Relaxed surfaces of HgZr11Pb12O36 (P1)

Miller indices refer to the conventional cell with roughly a = 10.2 Å, b = 10.2 Å, c = 10.4 Å, alpha = 80.2°, beta = 80.2°, gamma = 119.7°. A slab's termination, or an adsorbate's site, needn't be the most stable one. Unless it was free, the lattice is the bulk crystal's, which may come from another functional.

A (1-21) slab (3 Hg, 108 O, 36 Pb and 33 Zr atoms), relaxed in r2SCAN with the first 73 atoms held:
180
Lattice="13.1607 0 0 -5.598 15.9546 0 0 0 27.4908" pbc="T T F"
O 0.941 9.103 11.338
Pb 1.729 2.442 11.621
Pb 9.561 5.106 11.566
Pb 0.302 6.508 11.634
Pb 8.164 9.088 11.63
Pb -1.092 10.465 11.561
Pb 2.82 11.758 11.584
Pb 10.815 1.103 11.683
Pb 5.559 3.942 11.719
Pb 4.134 7.853 11.66
Pb 6.713 13.105 11.672
Pb -2.546 14.398 11.677
Pb 1.524 15.763 11.654
O 8.927 0.459 12.977
O 5.934 8.695 13.147
O 3.247 9.844 13.147
O 5.827 15.102 13.113
O 6.121 1.84 13.202
O 3.53 3.391 13.22
O 0.724 4.545 13.209
O -1.9 5.951 13.152
O 8.54 7.268 13.155
O 0.628 11.287 13.224
O -2.102 12.596 13.232
O -4.66 13.971 13.298
Zr 4.142 1.238 13.53
O 12.323 1.876 13.497
Hg 8.008 2.623 13.49
Zr -1.155 3.897 13.505
Zr 2.735 5.269 13.534
Zr 6.612 6.687 13.547
O 1.684 7.212 13.483
Zr -2.561 7.867 13.514
O -0.747 8.795 13.548
Zr 5.259 10.58 13.525
O 7.071 11.525 13.513
Zr -3.986 11.867 13.531
O 4.227 12.466 13.539
Zr -0.046 13.197 13.528
Zr 3.882 14.501 13.536
Zr -5.387 15.871 13.546
O 2.031 0.945 13.613
O 9.776 3.608 13.639
O 6.683 4.693 13.583
O 4.433 6.385 13.56
Zr 1.336 9.248 13.584
O 9.611 9.873 13.603
O 1.746 14.16 13.571
O -1.073 15.207 13.596
O 4.088 1.627 15.532
O 7.689 2.462 15.492
O -1.267 4.288 15.515
O 10.299 7.62 15.499
O 1.434 9.539 15.549
O 3.825 14.867 15.541
O 7.413 15.813 15.541
O 2.505 5.198 15.574
O 6.54 6.931 15.575
O 4.95 10.495 15.56
O -3.96 12.239 15.606
O -0.424 13.124 15.553
Pb 5.656 3.823 15.715
Pb 9.568 5.117 15.738
Pb -2.45 14.42 15.72
Pb 10.882 1.211 15.814
Pb 1.752 2.447 15.784
Pb 0.301 6.464 15.826
Pb 4.202 7.757 15.831
Pb 8.272 9.121 15.808
Pb -1.195 10.416 15.837
Pb 2.879 11.755 15.775
Pb 1.453 15.821 15.788
Pb 6.71 13.255 15.873
Pb -1.474 10.591 7.642
Pb -0.152 6.406 7.67
O -1.176 8.377 8.199
O 3.839 11.335 8.574
O 1.639 7.123 8.85
O 4.531 5.93 9.032
O 7.36 11.237 8.959
O 4.546 12.515 8.957
O -2.053 12.597 8.978
O 2.114 0.635 9.088
O 9.884 3.258 9.05
O 0.607 4.611 9.084
Hg 1.226 9.195 9.09
O -3.134 10.003 9.102
O 0.212 11.097 9.091
O 1.85 13.857 9.071
O -1.905 5.948 9.246
O -0.594 1.881 9.257
O 6.033 1.948 9.299
O 7.229 4.599 9.341
O 8.413 7.339 9.312
O -0.842 15.241 9.28
Zr 11.84 3.715 9.428
Zr 2.714 5.175 9.421
Zr 6.475 6.499 9.449
Zr 10.343 7.857 9.374
O 5.754 8.573 9.408
Zr 5.602 10.528 9.4
Zr -0.072 13.39 9.405
O 5.737 15.152 9.446
Zr 4.073 1.225 9.47
Zr 7.953 2.667 9.497
O 3.283 3.249 9.538
Zr -3.985 12.006 9.466
Zr 3.759 14.658 9.47
Zr -5.375 15.905 9.507
O -4.709 13.911 9.592
O 8.65 0.588 9.722
O -2.639 8.197 11.34
O 5.191 10.888 11.327
O 0.324 0.219 11.438
O 3.816 1.141 11.432
O 11.602 3.812 11.397
O 2.618 5.564 11.359
O 6.25 6.495 11.402
O 9.012 11.763 11.417
O -0.159 13.357 11.374
O 3.597 14.162 11.366
O 8.083 3.009 11.471
O -3.054 9.77 17.064
O -0.503 15.411 17.1
O -0.428 2.048 17.215
O 9.984 3.141 17.169
O 4.693 5.848 17.232
O 1.903 13.793 17.201
O 7.499 4.737 17.335
O -0.547 8.372 17.269
O 7.179 10.984 17.269
O 4.698 12.735 17.28
O 2.176 0.53 17.355
Zr -0.019 13.302 17.627
Zr 4.179 1.256 17.724
O 3.183 3.193 17.696
Zr -1.123 3.885 17.658
O 0.625 4.949 17.651
Zr 2.732 5.141 17.731
Zr 6.685 6.554 17.672
O 2.362 7.425 17.706
Zr -2.476 7.854 17.702
Zr 5.329 10.565 17.671
Hg -3.826 11.904 17.726
Zr 3.867 14.542 17.659
Zr 0.235 0.06 17.774
O 5.927 2.459 17.829
Zr 8.058 2.657 17.765
Zr 1.38 9.195 17.789
O -0.022 11.203 17.796
O 5.446 15.871 17.841
O 8.188 0.512 17.868
O 10.809 5.758 17.882
O 8.444 7.716 17.915
O 5.47 8.499 17.874
O 3.055 10.502 17.895
O 7.655 13.94 17.894
O -2.124 13.45 17.967
O 4.322 0.564 19.565
O 8.376 3.153 19.615
O 11.492 3.395 19.563
O 3.414 5.367 19.633
O 6.132 6.218 19.602
O -2.481 8.678 19.564
O 5.332 11.309 19.597
O 0.17 13.877 19.605
O 3.373 14.125 19.593
O -0.016 0.434 19.671
Pb 4.15 7.498 19.685
O 0.911 9.339 19.682
O 8.752 11.411 19.728
Pb 5.31 4.109 19.809
Pb 11.128 1.119 19.945
Pb 9.813 4.797 19.942
Pb 8.499 9.168 19.864
Pb -0.925 10.44 19.882
Pb 3.156 11.826 19.889
Pb 7.038 12.899 19.865
Pb 1.584 15.619 19.894
Pb -2.001 14.531 20.017

A (1-21) slab (3 Hg, 108 O, 36 Pb and 33 Zr atoms), relaxed in r2SCAN with the first 72 atoms held:
180
Lattice="13.1607 0 0 -5.598 15.9546 0 0 0 27.576" pbc="T T F"
O 3.995 1.616 11.677
O 7.767 2.526 11.736
O -1.358 4.259 11.737
O 2.4 4.948 11.661
O 6.696 6.867 11.711
O 10.212 7.823 11.722
O 4.838 10.452 11.715
O -4.073 12.195 11.703
O -0.485 13.14 11.703
O 3.752 14.909 11.694
O 7.353 15.744 11.654
O 1.302 9.567 11.768
Pb 10.918 1.151 11.877
Pb 1.67 2.445 11.9
Pb 8.141 9.083 11.937
Pb 2.812 11.747 11.882
Pb 6.715 13.149 11.95
Pb 1.416 15.729 11.946
Pb 5.563 3.791 11.987
Pb 9.465 5.085 11.993
Pb 0.374 6.449 11.97
Pb 4.067 7.744 11.999
Pb -1.189 10.583 12.035
Pb -2.614 14.494 11.976
O 2.178 7.101 13.293
O 4.677 5.789 13.429
O 2.097 0.531 13.463
O -0.522 1.974 13.54
O 9.908 3.283 13.548
O -0.627 8.481 13.518
O -3.219 10.032 13.536
O 7.136 11.186 13.525
O 4.512 12.592 13.468
O 1.791 13.909 13.471
O -0.814 15.337 13.463
O 7.351 4.658 13.614
Zr 4.109 1.267 13.841
O 5.921 2.212 13.829
Zr 8.024 2.553 13.847
Zr -1.197 3.884 13.844
Zr -2.606 7.879 13.846
O 5.575 8.517 13.813
Hg 1.26 9.264 13.806
Zr 5.257 10.538 13.821
O 8.096 13.853 13.799
Zr 3.852 14.508 13.83
O 8.461 0.56 13.919
O 3.077 3.152 13.855
O 0.596 4.846 13.887
Zr 2.732 5.188 13.852
O 10.937 5.894 13.912
Zr 6.623 6.558 13.862
O 8.443 7.586 13.929
O -0.066 11.334 13.899
Zr -4.014 11.911 13.85
O -2.315 13.026 13.876
Zr -0.137 13.328 13.863
O 5.665 15.437 13.864
Zr -5.413 15.889 13.9
O 3.028 10.249 13.955
O -2.66 8.268 15.848
O 5.146 10.929 15.831
O 3.55 14.262 15.815
O 0.284 0.226 15.865
O 3.799 1.181 15.876
O 8.051 2.925 15.922
O 11.586 3.81 15.869
O 2.675 5.553 15.857
O 6.263 6.499 15.857
O 8.917 11.84 15.89
O -0.208 13.572 15.891
Pb -1.092 10.465 16.031
Pb 4.222 7.512 7.643
Pb -2.309 14.632 7.641
Pb 1.305 15.536 7.631
O 3.68 0.954 7.655
O 8.051 3.183 7.695
O 11.278 3.673 7.709
Pb 5.816 3.954 7.671
Pb 9.453 4.982 7.743
O 2.655 5.87 7.652
O 6.101 6.233 7.676
Pb 0.447 6.581 7.715
O -2.654 8.501 7.687
O 0.84 8.911 7.706
Pb 8.229 9.123 7.738
Pb -1.13 10.168 7.685
O 5.254 11.383 7.744
O 8.366 11.509 7.732
Pb 2.882 11.906 7.746
O -0.161 13.836 7.689
O 3.113 14.193 7.677
Pb 10.816 1.415 7.83
Pb 1.958 2.57 7.801
Pb 6.719 12.845 8.201
O 5.745 14.629 8.876
O -4.626 13.818 8.978
O 3.626 3.443 9.158
O 9.126 0.803 9.343
O 0.774 4.379 9.288
O 8.611 7.039 9.334
O 3.285 9.689 9.333
O -2.019 12.26 9.33
O 6.151 1.653 9.401
O -1.659 6.081 9.38
O 6.171 8.719 9.366
O 0.881 11.403 9.423
Hg -5.274 15.854 9.55
Zr 4.194 1.222 9.641
O 12.048 1.882 9.648
Zr 2.734 5.259 9.646
Zr 3.745 14.523 9.62
O 1.951 1.389 9.715
Zr 8.025 2.572 9.69
Zr -1.202 3.999 9.661
Zr 6.653 6.567 9.695
Zr -2.572 7.855 9.662
Zr 1.287 9.243 9.652
Zr 5.169 10.42 9.705
Zr -3.926 11.812 9.697
Zr -0.115 13.166 9.673
O 6.784 4.478 9.769
O 4.42 6.435 9.839
O 1.506 7.158 9.835
O -0.887 9.1 9.799
O 9.3 9.792 9.757
O 3.927 12.483 9.825
O 1.581 14.447 9.845
O -1.397 15.13 9.765
O 9.697 3.846 9.87
O 6.889 11.681 10.038
O 1.002 9.225 15.907
Pb 2.612 11.634 15.955
Pb 1.648 2.59 16.144
Pb 4.07 7.921 16.217
Pb 6.904 13.097 16.193
Pb -2.77 14.202 16.24
Pb 10.522 1.212 16.326
Pb 5.795 3.718 16.325
Pb 9.19 4.937 16.317
Pb 0.048 6.472 16.268
Pb 8.126 9.562 16.319
Pb 6.951 0.115 16.438
O 8.814 0.468 17.702
O 0.691 4.634 17.721
O 5.791 8.687 17.749
O 3.188 9.916 17.66
O 0.59 11.303 17.738
O 5.731 15.238 17.737
Zr 0.148 0.007 17.819
Zr 3.998 1.167 17.847
O 3.323 3.326 17.767
Zr -1.272 3.899 17.817
Zr 2.753 5.295 17.801
O -1.838 6.016 17.753
Zr 6.587 6.689 17.803
Zr -2.66 7.967 17.803
Zr 5.211 10.683 17.812
O -2.066 12.643 17.813
Zr -0.085 13.278 17.828
O -4.754 13.99 17.778
Zr 3.813 14.371 17.768
O 5.971 1.904 17.929
O 7.094 4.77 17.928
O 1.817 7.267 17.942
O 8.523 7.307 17.924
Zr 1.231 9.208 17.867
O 7.116 11.314 17.911
O 12.46 1.941 17.962
O -3.465 9.879 17.988
O -0.939 15.251 18.016
O 2.012 0.798 18.145
O 4.517 6.189 18.094
O -0.743 8.709 18.066
O 1.773 14.093 18.074
O 9.947 3.502 18.197
O 4.374 12.496 18.211
Hg 8.013 2.608 18.484
Zr -3.97 11.917 18.492
O -3.945 12.027 20.27

A (-211) slab (3 Hg, 108 O, 36 Pb and 33 Zr atoms), relaxed in r2SCAN with the first 72 atoms held:
180
Lattice="13.1634 0 0 -5.4428 16.0082 0 0 0 27.5267" pbc="T T F"
Pb 4.177 7.768 11.441
O 7.577 15.752 11.639
O 4.009 1.51 11.681
O 7.65 2.358 11.665
O -1.365 4.448 11.73
O 2.411 5.229 11.699
O 10.23 7.777 11.701
O 1.309 9.655 11.659
O 4.915 10.531 11.7
O -4.003 12.24 11.692
O -0.307 13.151 11.697
O 3.804 14.909 11.679
O -0.771 8.842 13.53
O 1.898 0.936 13.645
O 12.277 1.943 13.572
O 9.793 3.552 13.649
O 6.843 4.265 13.587
O 4.556 6.252 13.587
Zr 4.052 1.234 13.699
Zr 8.011 2.562 13.702
Zr -1.245 3.971 13.702
Zr 2.701 5.259 13.72
Hg 6.572 6.651 13.741
O 1.77 7.276 13.657
Zr -2.556 7.98 13.705
Zr 1.35 9.281 13.717
O 9.572 9.908 13.695
Zr 5.243 10.737 13.714
O 7.082 11.631 13.715
Zr -3.955 11.923 13.701
O 4.182 12.615 13.685
Zr -0.044 13.252 13.687
O 1.729 14.283 13.677
Zr 3.896 14.632 13.701
O -1.081 15.207 13.708
Zr -5.317 15.935 13.709
O 3.42 3.364 13.968
O 0.681 4.636 13.957
O -1.998 6.019 14.05
O -4.613 14.062 14.005
O 5.814 15.308 14.036
O 8.667 0.636 14.051
O 5.971 1.746 14.079
O 8.481 7.25 14.11
O 3.215 9.983 14.09
O 0.594 11.343 14.056
O -2.059 12.627 14.096
O 5.887 8.944 14.307
Pb 5.583 3.819 15.497
Pb 10.846 1.14 15.573
Pb 1.625 2.478 15.58
Pb 9.471 5.224 15.574
Pb 0.29 6.534 15.619
Pb 4.222 8.022 15.603
Pb 8.051 9.172 15.579
Pb 6.811 13.179 15.649
Pb -2.52 14.47 15.58
Pb 1.427 15.82 15.599
Pb -1.061 10.537 15.723
Pb 2.825 11.944 15.653
O 0.054 0.349 15.798
O 3.66 1.224 15.839
O 7.906 2.933 15.831
O 11.602 3.845 15.837
O 2.55 5.603 15.818
O 6.323 6.445 15.779
O -2.688 8.212 15.82
O 0.952 9.06 15.804
O 8.877 11.931 15.838
O 3.533 14.479 15.84
O 5.101 11.15 15.87
O -0.081 13.731 15.887
O 1.204 9.027 7.36
Hg 0.046 0.011 9.053
Zr 1.335 9.25 9.131
O 5.956 2.115 9.369
O 10.966 5.986 9.433
O -2.109 12.755 9.382
O 8.518 0.593 9.47
O 0.619 4.83 9.505
O 8.444 7.474 9.486
O 3.228 10.158 9.488
O 5.719 15.353 9.482
O 2.081 0.676 9.634
O 3.177 3.284 9.567
O 0.529 11.349 9.608
O 8.437 13.817 9.569
Zr 4.134 1.394 9.714
Zr 7.983 2.481 9.733
Zr 6.642 6.609 9.742
O 5.802 8.618 9.729
O 7.217 11.189 9.708
O 4.555 12.682 9.65
Zr -0.172 13.259 9.731
Zr 3.833 14.613 9.722
O 9.842 3.385 9.847
Zr -1.272 4.183 9.777
Zr 2.634 5.244 9.753
O 4.608 5.99 9.808
Zr -2.652 7.914 9.757
O -3.35 9.927 9.773
Zr 5.188 10.641 9.756
Zr -3.934 11.914 9.75
O 1.802 14.031 9.762
O -0.782 15.365 9.782
O -0.643 2.216 9.882
O 7.257 4.657 9.93
O 2.044 7.324 9.893
O -0.703 8.609 9.874
Pb -2.951 14.768 11.039
Pb 6.729 13.568 11.109
Pb 1.365 2.349 11.188
Pb 7.927 9.277 11.208
Pb 2.506 11.652 11.203
Pb 11.057 1.116 11.316
Pb 0.371 6.872 11.448
Pb -0.942 10.407 11.387
Pb 9.341 5.133 11.492
Pb 1.287 15.711 11.453
Pb 5.577 3.953 11.58
O 6.641 6.873 11.689
O 8.064 0.596 17.475
O 2.72 3.18 17.73
O 0.434 5.162 17.739
O 10.626 5.826 17.74
O 8.301 7.795 17.709
O 5.386 8.561 17.677
O 2.998 10.454 17.716
O 7.941 13.916 17.696
O 5.721 2.537 17.752
Zr 8 2.773 17.829
O -0.012 10.928 17.79
O 5.605 15.793 17.761
Zr 0.147 0.005 17.872
Zr 3.984 1.441 17.916
Zr -1.245 3.919 17.868
Zr 2.702 5.305 17.856
Zr 6.596 6.571 17.89
Zr -2.673 7.881 17.851
Zr 1.382 9.195 17.869
Zr 5.274 10.677 17.889
Zr -3.997 11.892 17.92
Zr 3.963 14.587 17.853
O -2.232 13.105 17.965
Hg 0.036 13.199 18.023
O 4.689 5.671 18.143
O 2.247 7.381 18.121
O 7.228 11.074 18.146
O 2.176 0.209 18.226
O -0.365 2.088 18.155
O 9.967 2.973 18.223
O 7.544 4.77 18.175
O -3.098 10.077 18.186
O 4.728 12.791 18.19
O -0.695 8.346 18.289
O 1.96 14 18.574
O -0.359 15.798 18.674
Pb 7.077 0.037 19.339
Pb -1.033 10.192 19.667
Pb -2.666 14.478 19.701
Pb 10.889 1.104 19.796
O 7.37 2.082 19.823
Pb 0.25 6.268 19.843
O 6.545 7.198 19.806
Pb 4.314 7.979 19.763
Pb 8.107 8.913 19.825
O 4.696 10.268 19.847
O -4.165 12.691 19.836
Pb 6.893 13.427 19.827
O 3.696 15.541 19.78
O 7.384 15.665 19.842
O 3.865 2.132 19.892
Pb 1.706 2.797 19.937
Pb 5.519 3.651 19.859
O -1.306 4.572 19.855
O 2.183 4.987 19.855
Pb 9.697 5.338 19.895
O 10.004 7.621 19.871
O 1.32 9.7 19.862
Pb 2.777 11.441 19.903

A (112) slab (3 Hg, 108 O, 36 Pb and 33 Zr atoms), relaxed in r2SCAN with the first 72 atoms held:
180
Lattice="11.7709 0 0 0.0614 17.5316 0 0 0 27.4837" pbc="T T F"
O 2.842 9.157 11.53
O 0.062 17.176 11.727
O 3.047 3.108 11.763
O 8.82 3.06 11.766
O 5.895 5.507 11.81
O 0.149 5.574 11.781
O 8.88 8.943 11.835
O 0.174 11.303 11.751
O 5.975 11.393 11.795
O 3.119 14.774 11.792
O 8.866 14.761 11.783
Pb 0.602 8.758 11.882
Pb 9.384 17.517 11.948
Pb 6.428 2.833 11.991
Pb 9.376 5.814 12.029
Pb 3.46 11.551 12.022
Pb 6.398 14.66 12.032
O 5.899 16.985 12.034
Pb 0.52 2.916 12.057
Pb 3.443 5.711 12.065
Pb 6.395 8.659 12.054
Pb 9.393 11.589 12.073
Pb 0.577 14.522 12.072
Pb 3.606 17.402 12.072
O 10.531 1.465 13.432
O 1.72 1.36 13.59
O 1.854 7.135 13.645
O 7.611 7.135 13.586
O 10.557 7.238 13.639
O 4.711 7.376 13.551
O 1.781 12.968 13.599
O 10.662 13.139 13.586
O 7.629 1.29 13.657
O 4.683 1.444 13.66
O 7.761 12.899 13.707
O 4.716 13.108 13.713
Zr 0.343 17.463 13.846
Zr 9.12 2.835 13.943
O 1.507 4.131 13.905
O 10.389 4.45 13.935
O 4.39 4.534 13.943
Hg 3.196 8.676 13.916
O 10.345 10.34 13.931
O 1.492 15.765 13.915
O 10.313 16.208 13.913
Zr 3.232 2.83 13.996
O 7.377 4.113 13.984
Zr 6.178 5.726 13.994
Zr 0.287 5.767 13.991
Zr 9.135 8.672 13.951
O 7.351 9.916 14.003
O 4.358 10.344 13.965
Zr 0.316 11.602 13.987
Zr 6.241 11.638 13.953
Zr 3.264 14.506 14.009
Zr 9.16 14.542 13.975
Zr 6.23 17.445 14.023
O 1.549 9.911 14.052
O 7.374 15.71 14.079
O 4.407 16.17 14.145
O 11.673 0.362 15.757
O 9.006 2.508 15.978
O 3.035 2.598 16.022
O 0.179 5.979 16.019
O 5.927 5.967 16.01
O 8.893 8.381 15.954
O 0.168 11.844 15.99
O 5.942 11.797 15.993
O 3.017 14.244 16.036
O 9.041 14.311 16.008
O 5.941 0.148 16.061
Pb 0.666 8.607 16.299
O 2.898 8.152 7.619
Pb 0.62 8.479 7.634
Pb 0.573 14.319 7.633
Pb 9.506 0.241 7.674
O 0.033 0.473 7.707
O 2.758 2.277 7.75
Pb 3.585 5.981 7.661
O 5.901 6.247 7.718
O 11.722 6.28 7.717
Pb 6.569 8.445 7.694
Pb 3.572 11.826 7.669
O 11.72 12.177 7.712
O 5.951 12.415 7.695
O 2.838 13.992 7.704
Pb 3.168 0.052 7.754
O 8.859 2.417 7.752
Pb 0.551 2.724 7.773
Pb 9.478 6.014 7.755
O 8.853 8.209 7.758
Pb 9.428 11.738 7.805
O 8.682 14.043 7.773
Pb 6.523 2.985 7.944
Pb 6.598 14.33 8.216
O 4.996 15.583 9.013
O 7.722 16.11 9.085
O 1.983 10.505 9.182
O 4.9 9.968 9.3
O 4.831 4.073 9.395
O 7.634 4.392 9.394
O 1.919 4.559 9.401
O 10.75 9.962 9.433
O 7.825 10.423 9.426
O 10.801 15.756 9.415
O 2.081 16.353 9.369
O 10.742 4.124 9.504
O 4.275 0.98 9.555
Zr 3.258 8.751 9.586
Hg 6.135 17.391 9.606
Zr 3.176 2.942 9.717
Zr 9.2 2.901 9.724
Zr 0.323 5.813 9.729
Zr 0.349 11.568 9.675
Zr 3.147 14.451 9.723
Zr 0.35 17.462 9.729
O 10.125 1.039 9.82
O 7.075 1.707 9.802
Zr 6.111 5.825 9.751
O 4.249 6.919 9.807
O 1.278 7.661 9.765
Zr 9.147 8.731 9.757
Zr 6.177 11.53 9.792
O 4.279 12.747 9.796
O 10.169 12.749 9.843
Zr 9.274 14.529 9.809
O 1.278 1.743 9.91
O 10.139 6.904 9.901
O 7.208 7.565 9.874
O 1.325 13.469 9.86
O 7.241 13.38 10.019
Pb 3.31 5.69 16.204
Pb 6.574 8.704 16.24
Pb 3.406 11.339 16.237
O 3.092 8.193 16.296
Pb 6.289 14.669 16.265
Pb 0.296 2.534 16.444
Pb 6.273 2.861 16.385
Pb 9.257 11.302 16.389
Pb 9.542 17.424 16.353
Pb 9.162 6.091 16.465
Pb 0.363 14.715 16.557
Pb 3.155 17.368 16.586
O 4.726 4.19 17.81
O 10.603 10.093 17.836
O 7.617 10.155 17.836
Zr 9.082 2.85 17.946
O 7.549 4.309 17.931
O 4.644 10.059 17.943
O 1.772 10.154 17.883
O 4.663 15.895 17.871
Zr 3.174 2.818 17.993
O 1.841 4.416 18.045
Zr 0.256 5.75 18.013
Zr 6.113 5.815 18.007
O 7.531 7.228 18.041
Zr 0.282 11.598 17.951
Zr 6.131 11.594 17.964
Zr 3.232 14.358 17.988
Zr 9.055 14.386 17.967
O 10.517 15.823 17.964
O 1.814 15.946 17.98
O 7.535 15.931 17.954
Zr 6.179 17.495 17.994
O 1.603 1.535 18.106
O 10.58 4.212 18.097
O 10.418 7.041 18.124
O 10.3 1.298 18.184
O 7.383 1.523 18.165
Zr 3.252 8.516 18.187
O 10.405 12.885 18.157
O 7.45 13.094 18.159
O 1.539 13.176 18.247
O 4.458 1.218 18.261
O 1.514 7.336 18.334
O 4.528 12.869 18.27
O 4.543 7.005 18.515
Zr 9.138 8.683 18.603
Hg 0.253 17.421 18.64
O 9.114 8.875 20.369

A (112) slab (3 Hg, 108 O, 36 Pb and 33 Zr atoms), relaxed in r2SCAN with the first 72 atoms held:
180
Lattice="11.7709 0 0 0.0614 17.5316 0 0 0 27.4837" pbc="T T F"
O 2.842 9.157 11.53
O 0.062 17.176 11.727
O 3.047 3.108 11.763
O 8.82 3.06 11.766
O 5.895 5.507 11.81
O 0.149 5.574 11.781
O 8.88 8.943 11.835
O 0.174 11.303 11.751
O 5.975 11.393 11.795
O 3.119 14.774 11.792
O 8.866 14.761 11.783
Pb 0.602 8.758 11.882
Pb 9.384 17.517 11.948
Pb 6.428 2.833 11.991
Pb 9.376 5.814 12.029
Pb 3.46 11.551 12.022
Pb 6.398 14.66 12.032
O 5.899 16.985 12.034
Pb 0.52 2.916 12.057
Pb 3.443 5.711 12.065
Pb 6.395 8.659 12.054
Pb 9.393 11.589 12.073
Pb 0.577 14.522 12.072
Pb 3.606 17.402 12.072
O 10.531 1.465 13.432
O 1.72 1.36 13.59
O 1.854 7.135 13.645
O 7.611 7.135 13.586
O 10.557 7.238 13.639
O 4.711 7.376 13.551
O 1.781 12.968 13.599
O 10.662 13.139 13.586
O 7.629 1.29 13.657
O 4.683 1.444 13.66
O 7.761 12.899 13.707
O 4.716 13.108 13.713
Zr 0.343 17.463 13.846
Zr 9.12 2.835 13.943
O 1.507 4.131 13.905
O 10.389 4.45 13.935
O 4.39 4.534 13.943
Hg 3.196 8.676 13.916
O 10.345 10.34 13.931
O 1.492 15.765 13.915
O 10.313 16.208 13.913
Zr 3.232 2.83 13.996
O 7.377 4.113 13.984
Zr 6.178 5.726 13.994
Zr 0.287 5.767 13.991
Zr 9.135 8.672 13.951
O 7.351 9.916 14.003
O 4.358 10.344 13.965
Zr 0.316 11.602 13.987
Zr 6.241 11.638 13.953
Zr 3.264 14.506 14.009
Zr 9.16 14.542 13.975
Zr 6.23 17.445 14.023
O 1.549 9.911 14.052
O 7.374 15.71 14.079
O 4.407 16.17 14.145
O 11.673 0.362 15.757
O 9.006 2.508 15.978
O 3.035 2.598 16.022
O 0.179 5.979 16.019
O 5.927 5.967 16.01
O 8.893 8.381 15.954
O 0.168 11.844 15.99
O 5.942 11.797 15.993
O 3.017 14.244 16.036
O 9.041 14.311 16.008
O 5.941 0.148 16.061
Pb 0.666 8.607 16.299
O 2.863 8.135 7.626
Pb 0.543 14.301 7.636
Pb 9.477 0.243 7.671
O 11.745 0.479 7.723
O 8.895 2.43 7.726
Pb 3.545 5.954 7.69
O 5.858 6.29 7.722
O 11.718 6.284 7.727
Pb 0.577 8.491 7.664
Pb 6.541 8.472 7.689
Pb 3.541 11.772 7.665
O 11.685 12.158 7.706
O 2.763 13.897 7.713
O 2.761 2.26 7.771
Pb 0.554 2.717 7.774
Pb 9.45 5.981 7.778
O 8.822 8.181 7.767
Pb 9.379 11.725 7.774
O 5.918 12.394 7.752
O 8.648 13.952 7.769
Pb 3.334 0.032 7.883
Pb 6.557 3.06 7.92
Pb 6.571 14.342 8.243
O 4.902 15.442 8.984
O 7.747 16.025 9.123
O 1.962 10.496 9.175
O 7.712 4.556 9.304
O 4.901 9.926 9.292
O 4.844 4.087 9.389
O 1.928 4.57 9.407
O 7.822 10.42 9.421
O 10.796 15.741 9.427
O 2.07 16.34 9.361
O 10.737 4.139 9.505
O 10.762 9.92 9.454
Zr 3.241 8.741 9.578
O 4.244 1.004 9.721
Zr 3.212 2.902 9.714
Zr 9.169 2.893 9.722
Zr 0.321 5.782 9.724
Zr 6.112 5.844 9.746
Zr 0.32 11.575 9.668
Zr 3.157 14.428 9.712
Zr 0.341 17.448 9.714
Hg 6.277 17.467 9.749
O 10.092 1.032 9.838
O 7.139 1.967 9.806
O 4.218 6.912 9.826
O 1.256 7.666 9.784
Zr 9.135 8.727 9.759
Zr 6.165 11.522 9.779
O 4.209 12.662 9.839
O 10.137 12.715 9.841
Zr 9.25 14.526 9.797
O 1.24 1.759 9.92
O 10.116 6.896 9.909
O 7.173 7.601 9.891
O 1.277 13.463 9.881
O 7.208 13.362 10.051
Pb 3.313 5.688 16.175
Pb 6.572 8.705 16.232
Pb 3.406 11.337 16.229
O 3.098 8.172 16.296
Pb 6.284 14.677 16.253
Pb 6.274 2.861 16.383
Pb 9.255 11.305 16.387
Pb 9.543 17.42 16.352
Pb 0.294 2.529 16.451
Pb 9.162 6.085 16.466
Pb 0.358 14.711 16.563
Pb 3.143 17.373 16.598
O 4.727 4.193 17.808
O 10.6 10.093 17.835
O 7.616 10.151 17.832
Zr 9.081 2.849 17.946
O 7.549 4.308 17.93
O 1.772 10.148 17.873
O 4.641 10.058 17.936
O 4.659 15.898 17.874
Zr 3.175 2.823 17.993
Zr 0.258 5.749 18.012
Zr 6.111 5.816 18.009
O 7.536 7.224 18.037
Zr 0.284 11.597 17.95
Zr 6.128 11.593 17.963
Zr 3.233 14.357 17.988
Zr 9.049 14.384 17.967
O 10.511 15.823 17.96
O 1.808 15.942 17.992
O 7.53 15.927 17.95
Zr 6.177 17.495 17.994
O 1.612 1.526 18.096
O 10.574 4.218 18.098
O 1.835 4.409 18.053
O 10.42 7.046 18.119
O 10.313 1.303 18.184
O 7.388 1.519 18.167
Zr 3.254 8.509 18.186
O 10.41 12.889 18.152
O 7.457 13.083 18.166
O 1.543 13.17 18.249
O 4.461 1.223 18.263
O 1.515 7.334 18.34
O 4.533 12.873 18.277
O 4.555 7.012 18.533
Zr 9.136 8.682 18.591
Hg 0.25 17.418 18.647
O 9.11 8.873 20.363
